Relaxed structures from a DFT study of gaseous Se2; name: diselenium

They can include metastable forms and fragments. An ion may have rearranged or come apart. Learned potentials proposed many of the starting structures.

The neutral form of the molecule with SMILES [Se][Se] (2 Se atoms, triplet), relaxed in ωB97X-D3(BJ):
2
pbc="F F F"
Se 1.072 -0.019 0.006
Se -1.072 0.019 -0.006

The cation of the molecule with SMILES [Se][Se] (2 Se atoms, charge +1, doublet), relaxed in ωB97X-D3(BJ):
2
pbc="F F F"
Se 1.033 0.004 -0.01
Se -1.033 -0.004 0.01

The anion of the molecule with SMILES [Se][Se] (2 Se atoms, charge -1, doublet), relaxed in ωB97X-D3(BJ):
2
pbc="F F F"
Se 1.126 -0.037 0.012
Se -1.126 0.037 -0.012
